Relaxed structures from a DFT study of a recoiling O atom in SiO2; α-quartz structure, bonded to 2 Si, 180-atom cell at 0 K, 23° from pointing at a bonded neighbour, on a line that passes 0.6 Å from the Si atom 1.5 Å ahead

They can include metastable forms, forms that only their symmetry keeps from distorting, and reference structures, such as a clean host or a free molecule. Many lattices were held, and may come from another functional. Learned potentials proposed many of the starting structures, and made any amorphous part.

A supercell after a recoil (120 O and 60 Si atoms), relaxed in r2SCAN:
180
Lattice="2.4538 -12.7503 5.4025 12.269 4.2501 -5.4025 -4.9076 8.5002 10.8049" pbc="T T T"
O 10.557 4.968 -2.872
O 8.7 3.074 -2.586
O 11.233 -1.303 -2.462
Si 7.164 -0.082 -1.822
Si 12.155 -0.143 -1.814
Si 9.617 4.184 -1.833
O 13.497 -3.342 -1.252
O 6.234 1.112 -1.267
O 11.159 0.929 -1.125
O 8.584 5.199 -1.113
O 10.568 3.467 -0.735
O 8.052 -0.684 -0.611
O 5.622 3.576 -0.62
Si 8.648 -2.088 -0.068
Si 6.223 2.188 -0.053
Si 11.08 -6.263 0.003
Si 11.112 2.122 -0.033
Si 8.642 6.395 -0.024
O 2.932 2.205 0.423
O 5.229 -1.959 0.504
O 7.74 2.423 0.472
O 10.159 6.555 0.508
O 10.114 -1.839 0.561
O 12.502 -5.968 0.682
O 10.053 -6.849 1.119
O 7.681 -2.712 1.072
O 12.572 -2.587 1.121
O 2.752 -2.538 1.175
O 5.349 1.617 1.183
O 10.145 1.691 1.194
O 7.669 6.026 1.216
Si 6.208 -2.456 1.692
Si 11.106 -2.347 1.74
Si 3.816 1.821 1.69
Si 8.642 1.948 1.736
Si 8.605 -6.581 1.787
Si 13.6 -6.465 1.78
Si 1.279 -2.302 1.787
Si 6.169 6.216 1.78
O 5.664 -3.83 2.356
O 0.752 -3.691 2.42
O 10.568 -3.727 2.378
O 3.305 0.448 2.392
O 8.057 0.58 2.36
O 5.654 4.814 2.387
O 8.037 9.086 2.357
O 8.062 -7.946 2.453
O 3.816 2.973 2.846
O 6.213 -9.694 2.925
O 6.295 -1.331 2.852
O 11.146 -1.232 2.918
O 8.635 3.083 2.896
O 3.739 -5.504 2.97
O 8.69 -5.466 2.952
O 1.31 -1.184 2.958
O 6.149 7.332 2.959
Si 7.153 -0.127 3.494
Si 4.75 4.094 3.516
Si 9.631 4.188 3.534
Si 7.115 8.489 3.543
Si 7.123 -8.562 3.623
Si 4.703 -4.348 3.558
Si 9.665 -4.34 3.568
Si 2.291 -0.043 3.55
O 3.792 -3.131 4.126
O 1.393 1.174 4.122
O 8.766 5.423 4.117
O 3.317 -9.328 4.209
O 8.736 -3.202 4.238
O 6.106 0.904 4.171
O 6.167 9.648 4.16
O 6.172 -7.429 4.289
O 3.802 5.181 4.254
O 8.156 -0.679 4.645
O 5.721 3.471 4.649
O 0.897 -5.024 4.686
O 10.633 -4.97 4.696
O 3.222 7.665 4.666
O 8.04 7.9 4.726
O 5.604 -4.902 4.787
O 3.153 -0.651 4.793
O 0.75 3.638 4.83
Si 1.312 -6.466 5.309
Si 3.726 -2.057 5.332
Si 8.709 -2.023 5.336
Si 6.17 2.065 5.298
Si 8.648 6.52 5.303
Si 6.156 -6.28 5.437
Si 1.308 2.222 5.352
Si 3.75 6.282 5.408
Si 6.186 10.719 5.38
Si 3.769 -10.333 5.452
O 7.683 2.21 5.823
O 2.814 -6.406 5.896
O 5.22 -1.826 5.934
O 0.296 6.694 5.947
O 7.657 -6.026 5.987
O 0.336 -1.879 5.951
O 10.174 -1.761 5.96
O 2.77 2.461 6.002
O 5.175 6.654 6.042
O 7.647 10.939 6.006
O 2.683 -11.123 6.446
O 7.667 5.913 6.442
O 3.726 -8.928 6.503
O 2.795 -2.618 6.538
O 7.706 -2.469 6.544
O 0.347 1.614 6.512
O 10.122 1.615 6.528
O 5.212 1.663 6.544
O 5.223 10.115 6.54
O 2.705 5.894 6.556
O 5.234 -6.705 6.707
Si 3.749 -7.391 6.817
O -2.136 6.089 6.755
Si 1.309 -2.377 7.144
Si 6.232 -2.226 7.11
Si -1.134 1.835 7.115
Si 8.619 1.819 7.082
Si 11.059 -2.236 7.244
Si 3.746 1.921 7.171
Si 6.237 6.113 7.154
Si 1.229 6.17 7.165
Si 3.762 10.362 7.165
O 5.716 4.7 7.745
O 0.791 -3.759 7.799
O 5.735 -3.677 7.775
O -1.643 0.44 7.756
O 8.11 0.442 7.774
O 3.205 0.537 7.806
O 0.662 4.804 7.789
O 3.254 8.984 7.83
O 1.503 -9.501 8.246
O 8.515 3.011 8.155
O 1.361 -1.26 8.316
O -1.132 2.96 8.277
O 1.309 7.289 8.328
O 3.197 -7.278 8.351
O 6.194 -1.201 8.364
O 3.8 3.018 8.358
Si -0.245 4.131 8.948
Si 4.751 4.182 8.947
Si -0.194 -4.328 8.959
Si 2.272 -0.097 8.96
Si 7.167 -0.039 8.996
Si 2.272 -8.387 9.116
Si 5.057 -4.014 9.144
O -1.139 -3.154 9.541
O 3.823 5.394 9.48
O 3.755 -3.259 9.592
O 1.324 1.006 9.644
O 6.261 1.153 9.594
O -1.229 5.209 9.628
O 1.115 -7.514 9.843
O -1.762 -0.684 10.148
O 3.249 -0.731 10.102
O 0.753 3.527 10.068
O -1.659 7.765 10.081
O 0.709 -4.905 10.175
O 8.034 -0.645 10.219
O 5.619 3.628 10.191
Si -1.194 -2.073 10.748
Si -1.192 6.385 10.746
Si 3.68 -2.099 10.807
Si 1.242 2.165 10.775
Si 1.212 -6.276 10.872
O 5.212 -2.02 11.322
O -2.182 2.642 11.341
O 0.284 -1.825 11.358
O 2.686 2.434 11.439
O 0.211 1.692 11.925
O 2.69 -2.608 11.953
Si -1.267 1.983 12.509
Si 1.205 -2.334 12.595
O -1.967 0.607 12.938
O 0.65 -3.698 13.226
O -1.258 -5.413 13.842
Si -2.727 -0.142 14.16
Si -0.261 -4.268 14.467
O -1.142 -3.17 15.161

A supercell after a recoil (120 O and 60 Si atoms), relaxed in r2SCAN:
180
Lattice="2.4538 -12.7503 5.4025 12.269 4.2501 -5.4025 -4.9076 8.5002 10.8049" pbc="T T T"
O 10.533 4.75 -3.074
O 8.603 3.001 -2.621
Si 9.562 4.118 -1.944
Si 7.2 -0.069 -1.81
Si 12.062 -0.106 -1.83
O 6.241 1.114 -1.279
O 8.609 5.245 -1.282
O 11.029 0.989 -1.241
O 10.488 3.493 -0.772
O 5.652 3.603 -0.672
O 8.155 -0.58 -0.607
Si 8.653 -2.022 -0.061
Si 11.037 2.136 -0.098
Si 6.195 2.203 -0.082
Si 8.614 6.37 -0.117
Si 11.081 -6.269 -0.02
O 10.113 6.585 0.448
O 5.182 -1.853 0.511
O 10.141 -1.834 0.524
O 7.681 2.428 0.51
O 12.539 -6.015 0.628
O 2.731 2.427 0.663
O 10.098 -6.84 1.136
O 12.555 -2.586 1.112
O 2.722 -2.54 1.14
O 7.657 -2.544 1.104
O 5.222 1.647 1.087
O 7.656 5.913 1.11
O 10.105 1.691 1.153
Si 13.605 -6.658 1.673
Si 8.608 -6.622 1.716
Si 11.082 -2.363 1.731
Si 6.173 -2.327 1.705
Si 8.618 1.932 1.737
Si 6.186 6.161 1.739
Si 1.251 -2.33 1.776
Si 3.768 1.854 1.763
O 8.05 -8.008 2.336
O 10.486 -3.751 2.306
O 5.66 -3.733 2.316
O 3.255 0.433 2.339
O 0.73 -3.719 2.415
O 8.055 0.559 2.364
O 5.631 4.787 2.381
O 8.119 9.079 2.445
O 8.623 -5.51 2.891
O 6.205 -1.219 2.891
O 11.082 -1.244 2.91
O 8.635 3.046 2.914
O 6.244 7.283 2.91
O 3.777 -5.454 2.95
O 1.303 -1.218 2.95
O 3.868 2.918 2.973
Si 7.146 -8.593 3.547
Si 9.591 -4.37 3.506
Si 4.75 -4.303 3.529
Si 2.286 -0.08 3.54
Si 7.16 -0.087 3.545
Si 9.624 4.183 3.499
Si 2.33 -8.514 3.629
Si 4.761 4.12 3.571
Si 7.151 8.439 3.577
O 1.396 1.127 4.119
O 8.733 5.378 4.122
O 6.189 -7.455 4.195
O 1.475 -7.291 4.236
O 8.652 -3.242 4.179
O 3.834 -3.132 4.157
O 6.196 9.601 4.164
O 6.252 1.029 4.272
O 3.78 5.194 4.256
O 10.555 -4.989 4.648
O 3.092 7.663 4.581
O 5.708 -4.903 4.687
O 8.153 -0.719 4.654
O 0.769 3.6 4.719
O 5.766 3.562 4.704
O 3.227 -9.118 4.836
O 0.731 -4.855 4.796
O 3.19 -0.655 4.751
O 8.061 7.841 4.777
Si 3.764 -10.558 5.338
Si 6.178 -6.304 5.346
Si 8.633 -2.102 5.322
Si 1.295 2.214 5.316
Si 8.613 6.43 5.346
Si 1.323 -6.216 5.439
Si 3.733 -2.048 5.354
Si 6.207 2.182 5.41
Si 3.679 6.375 5.35
Si 6.157 10.684 5.369
O 0.27 -1.892 5.864
O 10.119 -1.89 5.935
O 7.663 -6.094 5.951
O 5.177 -1.766 6.014
O 2.732 2.483 6.007
O 5.118 6.705 6.02
O 7.62 10.921 6.003
O 7.647 2.46 6.08
O 2.73 -5.866 6.165
O 0.308 6.946 6.156
O 2.709 -11.292 6.314
O 2.724 -2.62 6.488
O 7.646 -2.54 6.527
O 0.3 1.629 6.463
O 7.588 5.843 6.452
O 2.69 5.914 6.548
O 5.189 10.101 6.525
O 5.178 -6.716 6.552
O 5.179 1.723 6.571
O 10.112 1.752 6.561
Si 1.235 -2.378 7.071
Si -1.181 1.858 7.056
Si 6.15 6.12 7.133
Si 3.688 10.322 7.071
Si 6.18 -2.297 7.168
Si 10.992 -2.238 7.247
Si 3.699 1.94 7.18
Si 8.662 1.977 7.24
Si 1.272 6.205 7.242
Si 3.811 -6.261 7.33
O 0.688 -3.753 7.73
O -1.716 0.469 7.688
O 5.613 4.723 7.749
O 0.617 4.817 7.727
O 3.185 8.94 7.744
O 5.642 -3.693 7.768
O 3.154 0.537 7.762
O 8.16 0.577 7.871
O 3.268 -7.557 8.128
O 1.723 -9.83 8.186
O 1.267 -1.251 8.228
O -1.165 2.974 8.235
O 6.248 -1.18 8.336
O 6.297 7.185 8.339
O 3.73 3.019 8.391
O 8.722 3.093 8.417
O 1.378 7.195 8.509
Si 4.631 -4.495 8.764
O 0.761 -7.651 8.928
Si -0.236 -4.344 8.92
Si 2.237 -0.149 8.901
Si -0.245 4.12 8.906
Si 2.255 -8.512 8.96
Si 7.172 -0.036 8.998
Si 4.684 4.188 8.969
O 3.634 -3.41 9.483
O 3.763 5.391 9.539
O -1.144 -3.209 9.622
O 1.289 0.943 9.619
O 6.234 1.136 9.593
O -1.199 5.201 9.633
O 3.224 -0.842 9.979
O 0.772 3.498 9.998
O -1.73 7.748 10.006
O 0.766 -4.949 10.053
O -1.698 -0.678 10.064
O 8.053 -0.659 10.206
O 5.614 3.623 10.174
O 1.428 -7.54 10.259
Si 3.692 -2.246 10.624
Si 1.27 2.137 10.708
Si -1.212 6.394 10.727
Si -1.185 -2.043 10.753
Si 1.271 -6.078 11.049
O 5.183 -2.045 11.224
O 2.755 2.369 11.301
O 0.286 -1.777 11.37
O -2.215 2.425 11.436
O 2.718 -2.635 11.86
O 0.281 1.733 11.923
O 0.283 -6.507 12.231
Si 1.27 -2.361 12.518
Si -1.179 1.933 12.58
O 0.716 -3.789 13.061
O -1.638 0.525 13.227
O 1.351 -1.304 13.744
O -1.37 -5.331 13.777
Si -0.217 -4.307 14.29
O -0.98 -3.022 14.868
